Relaxed point defects in AgAlMgZnTe4 (I-4)

Each is one defect in a periodic cell, named by the atoms that it adds and removes. Nearby atoms may have rearranged, and its site needn't be the most stable one. Unless it was free, the lattice is the bulk crystal's, which may come from another functional.

One Te vacancy (Ag8Al8Mg8Te31Zn8), relaxed in r2SCAN+rVV10:
63
Lattice="-12.6432 0 0 0 -12.6432 0 18.9647 18.9647 12.1943" pbc="T T T"
Ag -6.426 -6.42 0.026
Al -9.545 -3.119 0.009
Al -3.159 -3.138 0.018
Al -9.863 -9.687 0.096
Ag -11.715 -11.432 0.399
Te -1.647 -1.49 1.383
Te -8.219 -8.064 1.465
Te -1.683 -7.939 1.507
Te -4.615 -4.789 1.482
Te 1.697 -4.744 1.512
Te -7.964 -1.593 1.485
Te -4.607 1.589 1.519
Mg 0.246 2.959 2.594
Mg -0.115 -3.191 2.937
Zn -3.159 -6.366 3.047
Zn 3.146 -6.372 3.034
Zn -3.109 -0.032 3.01
Mg -6.381 3.146 2.979
Mg -6.263 -3.194 3.057
Zn 3.45 -0.424 3.408
Te -1.44 1.497 4.409
Te 4.73 -4.888 4.547
Te -4.795 4.83 4.543
Te 1.509 4.764 4.456
Te -1.59 -4.895 4.58
Te 1.467 -1.535 4.575
Te -4.738 -1.412 4.59
Te 4.724 1.461 4.634
Ag -3.125 3.088 5.972
Al -0.024 0.044 6.08
Ag 3.096 3.211 6.122
Al -0.013 6.238 6.051
Al 6.311 6.317 6.078
Ag 3.112 9.423 6.099
Ag 9.456 9.465 6.097
Al 6.344 0.021 6.159
Te 1.437 1.564 7.633
Te 7.785 1.648 7.648
Te 11.148 4.701 7.582
Te 4.855 4.763 7.616
Te 1.414 7.824 7.631
Te 7.747 7.88 7.614
Te 4.835 11.052 7.592
Te 11.173 11.089 7.587
Mg 9.456 6.278 9.15
Zn 12.615 3.164 9.155
Zn 6.35 3.292 9.242
Mg 3.203 6.342 9.219
Zn 12.568 9.45 9.153
Zn 6.269 9.472 9.163
Mg 3.153 12.629 9.164
Mg 9.484 12.661 9.151
Te 7.879 10.949 10.627
Te 14.21 4.615 10.68
Te 10.914 8.051 10.708
Te 14.206 10.892 10.671
Te 4.725 14.387 10.658
Te 11.02 14.378 10.717
Te 4.857 7.966 10.83
Te 7.819 4.828 10.897
Ag 12.643 6.416 12.12
Al 15.819 9.471 12.185
Ag 6.297 12.645 12.155
